Relaxed structures from a DFT study of an O vacancy near the interface of amorphous Al2O3 on amorphous SiO2

They can include metastable forms and reference structures, such as a clean host or a free molecule. Learned potentials proposed many of the starting structures, and made any amorphous part.

A periodic cell (Al52O147Si35), relaxed in r2SCAN:
234
Lattice="11 0 0 0 11 0 0 0 24.3453" pbc="T T T"
O 2.956 6.266 0.135
Al 5.326 0.969 0.221
Al 2.583 2.991 0.216
Al 2.491 8.151 0.15
Si 7.217 7.405 0.325
Si 8.964 5.09 0.43
O 4.284 8.603 0.427
O 1.211 1.934 0.506
Al 6.032 4.809 0.572
O 4.096 2.182 0.684
Al 1.025 0.166 0.837
Al 10.652 2.788 0.9
O 2.402 10.055 0.852
O 7.669 4.299 1.083
O 9.521 1.548 1.175
O 6.139 6.513 1.214
Al 9.937 7.667 1.262
O 8.185 8.228 1.376
O 2.738 4.034 1.717
O 9.663 5.937 1.671
O 5.139 0.08 1.769
O 1.976 7.702 1.788
Al 3.929 9.82 1.773
Al 2.511 5.957 1.952
O 5.479 4.131 2.096
Al 4.124 3.087 2.329
O 0.149 3.596 2.386
Al 8.486 1.198 2.473
O 10.668 8.465 2.565
O 0.736 10.793 2.581
O 7.505 10.773 2.742
Al 1.449 9.064 2.858
Al 7.123 4.014 2.961
Al 5.535 6.632 2.992
Al 7.508 9.041 2.97
O 7.059 2.187 3.072
Al 10.364 5.067 3.09
O 3.811 6.283 3.179
O 5.95 8.3 3.164
Al 5.892 0.779 3.26
O 8.843 4.056 3.427
O 1.361 5.545 3.364
O 3.244 9.605 3.373
O 4.409 1.93 3.634
Al 1.343 3.672 3.729
O 9.618 1.355 3.88
Al 0.309 0.754 3.954
O 6.454 5.473 4.041
O 1.595 1.928 4.139
O 8.598 8.615 4.244
O 9.955 6.299 4.251
Al 10.304 8.033 4.296
O 2.944 3.941 4.5
O 1.038 8.566 4.537
Al 9.379 2.921 4.734
Al 2.876 5.739 4.69
O 5.563 10.739 4.655
Al 3.213 2.087 5.012
O 10.932 3.867 4.965
Al 4.009 9.885 5.021
Al 9.053 5.587 5.549
O 0.144 10.944 5.54
O 3.002 0.263 5.676
O 8.284 3.958 5.81
O 4.312 5.857 5.84
Al 6.202 5.881 5.937
O 3.453 8.399 5.894
O 7.802 6.73 5.987
Al 1.65 8.156 6.093
Al 8.595 8.433 6.113
O 8.2 10.24 6.141
O 1.765 6.399 6.193
Al 6.532 10.883 6.166
Al 9.562 0.349 6.319
O 9.847 2.09 6.311
O 6.868 1.538 6.421
Al 1.545 10.989 6.63
O 3.51 2.75 6.678
Al 10.761 3.69 6.841
O 5.93 4.287 6.812
Al 7.217 3.104 6.923
O 10.091 5.362 6.971
O 5.527 9.744 6.969
Al 4.193 4.418 7.074
Al 4.228 7.45 7.291
O 1.412 4.017 7.505
O 5.891 6.88 7.535
O 1.467 9.395 7.47
O 1.297 1.319 7.762
Al 1.576 5.731 7.925
Al 9.659 6.794 8.004
O 9.797 0.084 8.071
O 8.682 8.319 8.084
Al 2.461 2.701 8.2
O 3.407 5.976 8.173
O 10.127 3.128 8.511
O 3.807 8.681 8.585
Al 10.724 1.475 8.658
O 7.377 3.252 8.743
O 0.31 6.803 8.68
Al 5.484 9.648 8.713
O 4.064 3.66 8.86
O 8.38 5.784 8.876
Al 8.748 9.866 8.942
O 7.142 10.547 9.02
Al 2.244 9.238 9.106
Al 6.777 6.673 9.173
Al 8.899 4.111 9.325
Al 5.784 3.623 9.475
O 4.896 0.164 9.566
O 5.636 5.327 9.813
O 6.016 8.253 9.764
O 1.846 2.588 9.907
O 1.797 5.279 9.879
Al 3.743 5.329 9.97
O 2.301 10.703 10.09
Al 6.568 0.672 10.305
O 10.86 0.974 10.348
Al 0.575 6.61 10.486
O 1.812 8.009 10.46
O 9.357 9.896 10.591
O 8.198 1.227 10.835
O 5.816 2.473 10.85
O 9.889 4.274 10.812
Al 1.588 1.164 10.933
O 10.06 7.259 11.016
Al 3.998 10.767 11.015
Al 1.483 3.937 11.121
O 7.381 6.88 11.147
Si 9.519 0.374 11.171
O 4.058 6.723 11.201
Al 5.735 7.696 11.425
O 3.254 4.102 11.563
Si 2.975 7.887 11.633
O 3.946 9.138 11.626
O 7.617 3.948 11.848
O 5.796 10.966 11.813
Si 8.783 7.133 11.974
O 3.057 0.862 12.085
O 0.946 5.47 12.135
O 0.927 2.457 12.238
Si 6.375 3.067 12.312
Si 9.131 4.36 12.256
O 10.039 0.66 12.694
O 9.061 5.812 12.911
O 5.325 4.071 13.043
O 2.209 7.568 13.011
O 8.555 8.339 13.043
Si 3.709 4.031 13.132
O 5.931 8.135 13.078
O 6.735 1.857 13.315
Si 10.692 2.041 13.277
O 9.7 3.299 13.316
Si 6.136 0.342 13.366
Si 1.625 6.117 13.488
Si 3.301 1.071 13.708
O 3.304 2.668 13.921
O 2.911 5.204 13.918
Si 7.204 8.659 13.894
O 4.704 0.404 14.121
O 7.125 10.297 14.061
O 2.153 0.283 14.496
O 0.562 6.322 14.66
O 0.093 1.759 14.806
O 7.265 7.982 15.352
Si 1.035 0.708 15.599
O 0.258 10.426 16.146
Si 10.981 6.545 16.157
O 10.4 8.041 16.387
O 9.796 5.489 16.48
O 1.769 1.422 16.814
Si 6.941 7.962 16.929
O 1.201 6.326 17.177
O 5.456 7.376 17.199
Si 10.734 9.37 17.256
O 7.095 9.521 17.438
O 7.843 6.819 17.638
O 8.223 1.259 17.688
O 1.772 3.826 17.651
Si 8.87 5.588 17.822
O 3.268 8.406 17.925
O 8.216 4.087 18.031
Si 1.89 2.308 18.14
O 9.493 10.002 18.055
Si 1.916 5.326 18.213
O 3.473 5.775 18.22
Si 8.032 10.664 18.165
Si 4.283 7.19 18.272
O 0.772 8.993 18.422
Si 8.057 2.591 18.678
O 3.336 2.049 18.825
O 9.798 6.112 19.044
Si 2.259 9.05 19.006
O 0.776 1.855 19.245
O 2.631 10.584 19.237
O 6.576 2.342 19.322
O 1.182 5.332 19.665
O 7.389 10.84 19.652
O 4.792 7.31 19.82
Si 3.371 0.839 19.91
O 9.108 2.5 19.925
O 4.875 0.44 20.204
Si 6.383 0.991 20.225
Si 10.752 5.785 20.317
O 2.435 8.19 20.37
Si 0.841 1.448 20.835
O 9.846 4.734 21.142
Si 3.754 7.53 21.063
O 0.027 0.118 21.225
O 2.435 1.282 21.18
Si 9.619 3.172 21.326
O 0.094 6.891 21.404
O 0.093 2.591 21.697
O 6.638 1.324 21.753
O 3.434 6.155 21.842
O 4.448 8.544 22.105
O 10.038 9.014 22.201
O 8.536 2.886 22.493
Si 10.22 10.571 22.547
O 8.782 0.285 22.75
Si 0.127 7.897 22.663
Si 7.751 1.515 22.9
O 1.646 8.332 23.003
O 2.605 3.995 23.186
Si 3.514 5.318 23.226
Si 5.114 9.126 23.43
O 5.064 10.705 23.427
O 5.054 4.896 23.544
O 6.579 8.427 23.629
O 8.109 6.241 23.932
O 0.023 10.65 23.919
O 10.581 7.339 24.076
O 10.088 4.116 24.241
O 6.901 1.643 24.27

A periodic cell (Al52O147Si35, charge +2), relaxed in HSE06:
234
Lattice="11 0 0 0 11 0 0 0 24.3453" pbc="T T T"
Al 5.33 1.052 0.221
Al 2.545 3.018 0.25
O 2.952 6.283 0.198
Al 2.424 8.125 0.155
Si 7.14 7.479 0.444
O 4.175 8.684 0.426
O 1.146 2 0.536
Si 8.943 5.177 0.538
O 4.059 2.216 0.729
Al 6.039 4.886 0.655
Al 0.869 0.244 0.838
Al 10.593 2.855 0.928
O 2.229 10.086 0.905
O 9.532 1.555 1.234
O 7.669 4.387 1.245
Al 9.895 7.725 1.186
O 6.07 6.591 1.341
O 8.145 8.273 1.488
Al 3.828 9.982 1.655
O 5.137 0.14 1.793
O 2.661 4.028 1.808
O 9.682 6.032 1.757
O 1.883 7.714 1.803
Al 2.494 6.006 1.983
O 5.455 4.154 2.143
Al 4.101 3.114 2.355
O 0.042 3.67 2.433
Al 8.48 1.217 2.515
O 10.6 8.61 2.46
O 0.66 10.878 2.604
Al 1.417 9.177 2.761
O 7.494 10.8 2.854
Al 7.087 4.07 3.038
O 7.092 2.238 3.146
Al 5.507 6.672 3.11
Al 7.54 9.067 3.098
Al 10.42 5.191 3.201
O 3.773 6.35 3.23
Al 5.885 0.825 3.301
O 3.197 9.665 3.274
O 1.338 5.598 3.394
O 6.045 8.277 3.437
O 4.41 1.959 3.663
Al 1.36 3.717 3.66
O 8.786 4.342 3.658
O 9.607 1.449 3.905
Al 0.292 0.847 3.967
O 1.59 1.994 4.128
O 6.378 5.447 4.124
Al 10.268 8.136 4.099
O 10.005 6.464 4.372
O 2.942 3.986 4.492
O 8.643 8.69 4.456
O 0.928 8.633 4.553
Al 2.863 5.756 4.713
O 5.532 10.782 4.736
Al 9.38 2.993 4.765
Al 3.954 9.949 4.848
Al 3.192 2.145 5.011
O 10.911 3.971 4.958
Al 8.911 5.544 5.408
O 0.165 10.977 5.521
O 2.996 0.282 5.63
O 3.586 8.472 5.792
O 8.216 3.902 5.901
O 4.294 5.896 5.885
O 7.726 6.75 5.947
Al 6.177 5.806 5.988
Al 1.829 8.245 5.997
O 8.258 10.442 6.063
O 1.808 6.514 6.218
Al 7.894 8.57 6.226
Al 6.569 10.915 6.189
Al 9.64 0.439 6.32
O 9.898 2.16 6.305
Al 1.557 0.028 6.616
O 6.6 1.517 6.681
O 3.43 2.794 6.665
O 5.859 4.235 6.831
Al 10.689 3.795 6.854
O 9.968 5.472 6.878
O 6.23 9.291 6.887
Al 7.146 3.069 7.004
Al 4.146 4.411 7.126
Al 4.26 7.338 7.24
O 1.542 9.396 7.399
O 1.345 4.086 7.493
O 5.898 6.732 7.616
O 1.307 1.348 7.732
O 8.956 8.336 7.761
O 9.897 0.121 8.043
Al 1.575 5.771 7.967
Al 9.578 6.671 8.118
Al 2.395 2.745 8.182
O 3.402 5.938 8.194
O 3.942 8.71 8.399
O 10.073 3.158 8.515
Al 10.783 1.536 8.693
O 0.248 6.777 8.677
Al 5.695 9.459 8.67
O 7.335 3.224 8.789
O 3.992 3.593 8.861
Al 8.949 9.818 8.852
O 8.334 5.716 8.973
Al 2.385 9.257 9.031
O 7.302 10.355 9.013
Al 6.683 6.476 9.31
O 5.063 0 9.464
Al 5.703 3.494 9.475
Al 8.839 4.012 9.464
O 6.047 8.116 9.784
O 1.739 2.606 9.867
O 5.559 5.177 9.876
O 1.759 5.289 9.873
Al 3.686 5.246 10.035
O 2.434 10.737 9.98
Al 6.683 0.527 10.257
O 10.942 0.907 10.331
O 1.851 8.021 10.358
Al 0.556 6.619 10.497
O 9.537 9.791 10.495
O 8.297 1.093 10.761
O 5.828 2.342 10.81
Al 1.658 1.157 10.911
O 9.999 4.183 10.852
Al 4.104 10.747 10.938
O 9.968 7.145 10.972
Si 9.623 0.258 11.13
Al 1.368 3.932 11.122
O 4.039 6.684 11.19
O 7.296 6.74 11.219
O 3.197 4.066 11.514
Al 5.696 7.675 11.475
O 4.001 9.091 11.504
Si 2.978 7.878 11.572
O 7.694 3.823 11.689
O 5.859 10.903 11.766
O 3.124 0.823 12.023
Si 8.727 7.015 11.993
O 0.944 5.498 12.126
O 0.942 2.401 12.234
Si 6.41 3.003 12.229
Si 9.17 4.249 12.269
O 10.1 0.545 12.657
O 5.354 4.037 12.898
O 9.039 5.694 12.914
O 2.197 7.592 12.94
O 8.525 8.243 13.024
Si 3.734 4.015 13.065
O 5.906 8.145 13.102
O 6.787 1.823 13.25
Si 6.189 0.308 13.325
Si 10.717 1.931 13.27
O 9.684 3.162 13.311
Si 1.663 6.132 13.47
Si 3.351 1.052 13.66
O 2.967 5.216 13.836
O 3.357 2.652 13.851
Si 7.204 8.629 13.905
O 7.182 10.272 14.014
O 4.755 0.387 14.059
O 2.207 0.274 14.452
O 0.624 6.33 14.653
O 0.109 1.658 14.791
O 7.259 7.976 15.359
Si 1.105 0.663 15.591
Si 0.022 6.535 16.153
O 0.378 10.372 16.166
O 9.828 5.481 16.438
O 10.443 8.028 16.388
O 1.833 1.437 16.766
Si 6.958 7.946 16.943
O 1.239 6.299 17.165
O 5.477 7.364 17.226
Si 10.779 9.347 17.267
O 7.13 9.499 17.449
O 7.868 6.793 17.609
O 8.232 1.244 17.661
O 1.771 3.811 17.666
Si 8.886 5.556 17.77
O 3.276 8.359 17.948
O 8.222 4.063 17.955
O 9.53 10.015 18.021
Si 1.911 2.288 18.119
Si 1.942 5.308 18.215
O 3.502 5.741 18.232
Si 8.062 10.657 18.154
Si 4.303 7.156 18.288
O 0.782 8.954 18.458
Si 8.061 2.584 18.63
O 3.347 2.041 18.82
O 9.81 6.054 19.003
Si 2.277 9.03 19.015
O 0.789 1.797 19.199
O 2.655 10.567 19.197
O 6.585 2.34 19.284
O 7.414 10.852 19.64
O 1.207 5.35 19.665
O 4.81 7.278 19.841
Si 3.38 0.82 19.884
O 9.113 2.528 19.879
O 4.886 0.429 20.182
Si 6.386 0.996 20.187
Si 10.759 5.78 20.281
O 2.472 8.218 20.408
Si 0.84 1.421 20.792
O 9.88 4.74 21.145
Si 3.788 7.545 21.073
O 10.995 0.118 21.218
O 2.427 1.238 21.154
Si 9.638 3.176 21.276
O 0.063 6.926 21.343
O 0.11 2.587 21.638
O 6.608 1.353 21.725
O 3.462 6.205 21.915
O 4.486 8.575 22.109
O 9.984 9.022 22.199
O 8.573 2.875 22.461
Si 10.164 10.582 22.516
Si 0.063 7.89 22.62
O 8.723 0.278 22.735
Si 7.734 1.542 22.85
O 1.565 8.319 23.038
O 2.623 4.035 23.244
Si 3.535 5.35 23.273
Si 5.064 9.186 23.447
O 4.969 10.763 23.492
O 5.068 4.95 23.63
O 6.521 8.518 23.767
O 10.935 10.674 23.911
O 10.477 7.293 24.016
O 8.012 6.293 24.073
O 6.9 1.697 24.242
O 10.006 4.179 24.301

A periodic cell (Al52O147Si35, charge +1, net moment 1 μB), relaxed in HSE06:
234
Lattice="11 0 0 0 11 0 0 0 24.3453" pbc="T T T"
Al 2.431 8.194 0.144
Al 5.314 1.036 0.228
O 2.934 6.301 0.192
Al 2.541 3.022 0.255
Si 7.158 7.448 0.404
O 4.221 8.645 0.436
O 1.148 1.989 0.519
Si 8.948 5.16 0.52
Al 6.04 4.853 0.639
O 4.056 2.217 0.723
Al 0.961 0.216 0.79
O 2.35 10.132 0.754
Al 10.589 2.841 0.912
O 9.476 1.586 1.195
O 7.674 4.364 1.219
O 6.087 6.557 1.298
Al 9.887 7.74 1.305
O 8.121 8.262 1.465
O 9.675 6.011 1.74
Al 3.851 9.944 1.672
O 5.129 0.138 1.793
O 2.664 4.027 1.8
O 1.846 7.753 1.77
Al 2.468 6.03 1.969
O 5.463 4.146 2.142
Al 4.102 3.113 2.359
O 0.053 3.66 2.406
Al 8.478 1.209 2.505
O 0.713 10.83 2.542
O 10.539 8.579 2.637
O 7.479 10.799 2.821
Al 1.354 9.102 2.854
Al 7.103 4.062 3.029
Al 7.456 9.06 3.049
Al 5.488 6.67 3.056
O 7.095 2.228 3.152
Al 10.41 5.175 3.179
O 3.756 6.343 3.205
Al 5.887 0.814 3.299
O 5.908 8.323 3.284
O 3.169 9.657 3.264
O 1.331 5.592 3.373
Al 1.369 3.705 3.634
O 8.802 4.275 3.631
O 4.428 1.96 3.661
Al 0.336 0.811 3.913
O 9.648 1.411 3.863
O 1.626 1.972 4.069
O 6.4 5.485 4.095
O 9.972 6.413 4.343
Al 10.209 8.141 4.362
O 8.46 8.606 4.404
O 2.944 3.98 4.481
O 1.007 8.594 4.55
Al 9.406 2.943 4.749
Al 2.859 5.754 4.706
O 5.532 10.749 4.72
Al 3.942 9.915 4.84
O 10.941 3.916 4.946
Al 3.207 2.135 5.002
Al 8.94 5.503 5.424
O 0.227 10.97 5.488
O 3.026 0.285 5.626
O 3.553 8.46 5.822
O 8.242 3.847 5.883
O 4.303 5.889 5.868
Al 6.189 5.816 5.975
O 7.77 6.689 6.019
O 8.286 10.431 6.031
Al 1.759 8.21 6.05
O 1.817 6.467 6.217
Al 7.995 8.548 6.223
Al 6.59 10.885 6.162
Al 9.694 0.371 6.305
O 9.93 2.102 6.293
Al 1.596 0.016 6.611
O 6.591 1.491 6.667
O 3.453 2.791 6.66
Al 10.73 3.741 6.831
O 5.881 4.233 6.801
O 10.005 5.398 6.881
O 6.254 9.294 6.902
Al 7.145 3.043 6.981
Al 4.168 4.416 7.109
Al 4.259 7.36 7.23
O 1.563 9.409 7.433
O 1.372 4.057 7.501
O 5.885 6.734 7.6
O 1.33 1.332 7.739
O 8.838 8.323 7.907
O 9.912 0.075 8.044
Al 1.579 5.75 7.951
Al 9.595 6.694 8.022
Al 2.429 2.732 8.183
O 3.408 5.948 8.191
O 3.963 8.721 8.419
O 10.102 3.127 8.497
Al 10.781 1.5 8.663
O 0.25 6.752 8.67
Al 5.714 9.482 8.67
O 7.351 3.226 8.775
O 4.033 3.611 8.857
O 8.36 5.731 8.926
Al 8.929 9.816 8.901
Al 2.403 9.26 9.041
O 7.299 10.406 9.044
Al 6.724 6.508 9.254
Al 8.875 4.043 9.382
O 5.056 0.019 9.484
Al 5.74 3.52 9.492
O 6.069 8.128 9.78
O 1.805 2.602 9.88
O 5.599 5.21 9.87
O 1.784 5.284 9.877
Al 3.719 5.267 10.008
O 2.429 10.734 10
Al 6.674 0.558 10.282
O 10.937 0.937 10.329
O 1.869 8.008 10.354
Al 0.568 6.614 10.476
O 9.524 9.825 10.543
O 8.285 1.129 10.807
O 5.832 2.371 10.84
O 9.937 4.209 10.823
Al 1.66 1.156 10.906
Al 4.099 10.747 10.949
O 10.029 7.19 11.021
Si 9.62 0.298 11.148
Al 1.437 3.93 11.121
O 4.062 6.69 11.188
O 7.352 6.76 11.208
O 3.239 4.08 11.529
Al 5.737 7.64 11.456
O 3.987 9.103 11.53
Si 2.991 7.874 11.573
O 7.657 3.858 11.78
O 5.849 10.916 11.786
O 3.119 0.824 12.037
Si 8.768 7.04 12.002
O 0.95 5.463 12.129
O 0.962 2.42 12.228
Si 6.399 3.009 12.278
Si 9.156 4.276 12.258
O 10.12 0.58 12.67
O 9.07 5.719 12.923
O 2.199 7.569 12.934
O 5.347 4.035 12.969
O 8.537 8.257 13.048
Si 3.73 4.014 13.091
O 5.916 8.125 13.086
Si 6.171 0.305 13.345
O 6.768 1.818 13.292
Si 10.735 1.971 13.265
O 9.708 3.2 13.299
Si 1.652 6.117 13.466
Si 3.339 1.049 13.669
O 3.338 2.648 13.868
O 2.951 5.206 13.864
Si 7.199 8.621 13.903
O 7.158 10.262 14.036
O 4.737 0.379 14.083
O 2.193 0.274 14.465
O 0.616 6.333 14.655
O 0.121 1.706 14.792
O 7.235 7.964 15.359
Si 1.093 0.69 15.591
Si 0.014 6.551 16.15
O 0.347 10.41 16.169
O 10.44 8.047 16.376
O 9.819 5.502 16.455
O 1.825 1.456 16.772
Si 6.937 7.952 16.941
O 1.224 6.318 17.174
O 5.457 7.372 17.236
Si 10.763 9.367 17.26
O 7.109 9.509 17.436
O 7.847 6.803 17.617
O 8.219 1.255 17.655
O 1.756 3.832 17.687
Si 8.88 5.582 17.79
O 8.23 4.08 17.981
O 3.263 8.383 17.951
O 9.507 10.018 18.018
Si 1.9 2.305 18.125
Si 8.041 10.666 18.145
Si 1.915 5.332 18.235
O 3.476 5.763 18.255
Si 4.284 7.176 18.303
O 0.768 8.979 18.451
Si 8.054 2.591 18.634
O 3.336 2.051 18.824
O 9.795 6.109 19.018
Si 2.259 9.042 19.021
O 0.779 1.811 19.202
O 2.639 10.576 19.221
O 6.572 2.349 19.276
O 7.391 10.858 19.628
O 1.172 5.378 19.681
Si 3.366 0.835 19.895
O 9.098 2.505 19.886
O 4.79 7.302 19.852
O 4.873 0.446 20.184
Si 6.375 1.007 20.186
Si 10.725 5.802 20.308
O 2.441 8.206 20.4
Si 0.827 1.448 20.799
O 9.815 4.742 21.112
Si 3.759 7.55 21.086
O 10.975 0.154 21.221
O 2.415 1.264 21.16
Si 9.615 3.178 21.277
O 0.02 6.894 21.425
O 0.103 2.626 21.63
O 6.61 1.363 21.716
O 3.45 6.199 21.911
O 4.444 8.587 22.117
O 9.99 9.042 22.17
O 8.561 2.875 22.465
Si 10.156 10.595 22.522
O 8.71 0.281 22.746
Si 0.044 7.915 22.666
Si 7.719 1.544 22.862
O 1.566 8.318 23.02
O 2.598 4.043 23.248
Si 3.514 5.356 23.283
Si 5.081 9.163 23.45
O 5.028 10.74 23.483
O 5.045 4.934 23.626
O 6.535 8.465 23.703
O 10.943 10.686 23.904
O 8.034 6.266 24.031
O 10.46 7.42 24.095
O 6.868 1.716 24.234
O 10.025 4.177 24.276

A periodic cell (Al52O147Si35), relaxed in HSE06:
234
Lattice="11 0 0 0 11 0 0 0 24.3453" pbc="T T T"
Al 5.344 1.045 0.135
Al 2.369 8.461 0.051
Al 2.5 2.966 0.157
O 2.874 6.375 0.221
Si 7.11 7.454 0.253
O 4.176 8.738 0.349
O 1.048 2.01 0.386
Si 8.896 5.205 0.432
O 4.07 2.209 0.525
Al 6.002 4.859 0.598
O 2.385 10.329 0.598
Al 0.889 0.265 0.75
Al 10.513 2.861 0.863
O 9.44 1.587 1.181
O 7.651 4.399 1.161
O 6.061 6.581 1.19
Al 9.824 7.822 1.246
O 8.064 8.357 1.246
Al 3.843 10.037 1.617
O 5.131 0.239 1.74
O 9.549 6.093 1.659
O 1.832 8.036 1.692
O 2.643 3.772 1.774
Al 2.376 6.363 1.949
O 5.443 4.146 2.088
Al 4.167 2.999 2.193
O 10.917 3.613 2.409
O 0.624 10.913 2.49
Al 8.504 1.298 2.561
O 10.473 8.611 2.613
Al 7.356 9.136 2.818
O 7.482 10.876 2.783
Al 5.421 6.821 2.921
O 5.736 8.524 2.905
Al 1.237 9.236 2.873
Al 7.133 4.151 3.005
Al 10.323 5.22 3.017
O 1.19 5.591 2.989
O 7.093 2.311 3.107
Al 1.519 3.737 3.2
O 3.68 6.476 3.195
O 3.055 9.913 3.175
Al 5.921 0.907 3.265
O 4.427 2.043 3.64
O 8.759 4.439 3.7
Al 0.341 0.935 3.901
O 9.608 1.386 3.946
O 1.683 2.045 3.86
O 6.358 5.657 3.938
O 8.279 8.357 4.067
O 2.762 4.108 4.444
O 10.137 6.349 4.351
Al 10.146 8.105 4.357
O 0.984 8.567 4.493
Al 3.85 10.311 4.679
O 5.537 10.858 4.672
Al 3.014 5.795 4.785
Al 3.158 2.375 4.986
Al 9.107 5.243 5.347
Al 9.402 2.41 5.376
O 10.886 3.319 5.399
O 0.306 10.981 5.424
O 3.014 0.576 5.601
O 3.524 8.831 5.611
O 4.385 5.732 5.837
Al 6.195 5.958 5.765
Al 7.827 8.238 5.783
O 8.364 3.672 6.047
Al 1.829 8.356 5.969
O 7.987 6.422 6.063
O 1.978 6.616 6.143
O 6.063 7.746 6.138
O 7.939 10.038 6.129
Al 6.473 0.047 6.229
Al 9.693 10.462 6.327
Al 1.616 0.181 6.581
O 6.539 1.685 6.601
O 9.482 1.252 6.686
O 3.512 2.988 6.692
O 10.276 5.448 6.735
Al 4.691 8.538 6.875
Al 10.973 3.893 7.021
O 6.086 4.607 7.018
Al 7.102 3.18 7.141
Al 4.325 4.562 7.272
O 5.556 10.009 7.251
O 1.687 9.541 7.356
O 1.264 1.472 7.701
O 1.523 4.236 7.698
Al 1.825 5.945 7.839
Al 9.764 6.735 7.768
O 10.094 10.478 8.103
Al 10.494 1.29 8.289
Al 2.508 2.82 8.254
O 3.521 5.869 8.345
O 10.103 3.083 8.365
O 0.428 6.901 8.507
O 8.752 8.07 8.481
O 3.983 8.735 8.518
O 8.683 5.652 8.815
O 7.338 3.284 8.949
O 4.242 3.622 8.981
Al 2.423 9.383 9.013
Al 5.683 9.594 8.987
Al 8.918 9.698 9.141
O 7.301 10.363 9.288
Al 8.961 3.982 9.369
Al 7.711 6.994 9.43
O 6.202 7.91 9.63
O 5.041 0.094 9.721
Al 5.817 3.641 9.837
O 1.933 2.716 9.946
O 2.422 10.846 9.976
O 10.829 1.007 10.133
Al 3.707 5.321 10.132
O 1.764 5.433 10.208
Al 0.691 6.852 10.282
O 1.894 8.196 10.297
O 5.613 5.285 10.393
Al 6.658 0.616 10.497
Al 1.567 1.223 10.799
O 9.511 9.843 10.754
O 8.287 1.201 10.867
O 9.779 4.123 10.896
Si 9.643 0.383 11.144
O 5.908 2.393 11.102
O 4 6.855 11.126
Al 4.015 10.814 11.118
O 7.768 6.742 11.153
Al 5.846 6.96 11.235
O 10.312 7.227 11.196
Al 1.528 3.931 11.293
Si 2.925 7.966 11.615
O 3.331 4.133 11.693
O 3.676 9.306 11.882
O 5.808 10.903 11.936
O 3.079 0.966 12.074
O 0.924 2.331 12.178
O 7.584 3.965 12.215
Si 9.048 7.052 12.158
Si 9.165 4.261 12.387
Si 6.43 2.948 12.592
O 0.908 4.911 12.629
O 10.165 0.583 12.66
O 1.975 7.342 12.742
O 6.011 7.759 12.793
O 9.25 5.721 13.047
O 8.582 8.226 13.157
Si 10.758 1.961 13.282
O 5.315 3.853 13.338
Si 3.711 4.017 13.287
O 9.708 3.152 13.392
Si 6.098 0.236 13.493
O 6.863 1.678 13.496
Si 1.642 5.962 13.571
Si 3.245 1.098 13.704
Si 7.082 8.404 13.799
O 3.116 2.681 14.005
O 3.081 5.306 14.044
O 6.904 10.01 14.11
O 4.662 0.497 14.181
O 2.147 0.203 14.462
O 0.127 1.692 14.817
O 0.691 6.412 14.772
O 7.022 7.727 15.262
Si 1.065 0.638 15.585
Si 10.992 6.543 16.203
O 0.272 10.382 16.159
O 9.809 5.461 16.445
O 10.354 8.015 16.427
O 1.819 1.374 16.78
Si 6.859 7.856 16.855
O 1.147 6.316 17.294
O 5.396 7.306 17.261
O 7.088 9.434 17.293
Si 10.691 9.355 17.258
O 8.154 1.207 17.587
O 7.797 6.746 17.561
O 1.703 3.786 17.685
Si 8.844 5.543 17.752
O 8.197 4.037 17.937
O 3.202 8.339 17.927
O 9.44 9.997 18.026
Si 1.866 2.254 18.107
Si 7.96 10.609 18.057
Si 1.857 5.274 18.276
O 3.416 5.713 18.303
Si 4.215 7.133 18.312
O 0.71 9.005 18.445
Si 8.012 2.543 18.569
O 3.298 2.026 18.826
O 9.744 6.088 18.991
Si 2.203 9.016 18.991
O 0.747 1.733 19.177
O 6.526 2.312 19.206
O 2.631 10.531 19.23
O 7.276 10.791 19.526
O 1.103 5.275 19.718
O 9.055 2.457 19.829
Si 3.327 0.81 19.895
O 4.716 7.294 19.86
Si 6.335 0.978 20.127
O 4.83 0.44 20.207
Si 10.657 5.768 20.289
O 2.336 8.146 20.351
Si 0.796 1.428 20.784
O 9.707 4.727 21.068
Si 3.664 7.56 21.071
O 2.378 1.244 21.159
Si 9.582 3.155 21.207
O 10.946 0.158 21.271
O 10.963 6.856 21.408
O 0.089 2.657 21.546
O 6.642 1.358 21.635
O 3.381 6.244 21.946
O 4.295 8.684 22.042
O 9.925 9.017 22.118
O 8.583 2.839 22.429
Si 10.105 10.555 22.533
Si 10.995 7.907 22.621
O 8.664 0.24 22.746
Si 7.712 1.533 22.812
O 1.508 8.377 22.931
O 2.495 4.113 23.256
Si 3.43 5.41 23.325
Si 5.041 9.19 23.347
O 5.117 10.759 23.382
O 6.447 8.395 23.508
O 4.959 4.951 23.62
O 7.989 6.267 23.895
O 10.858 10.58 23.941
O 10.456 7.428 24.066
O 6.867 1.772 24.163
O 9.995 4.221 24.235
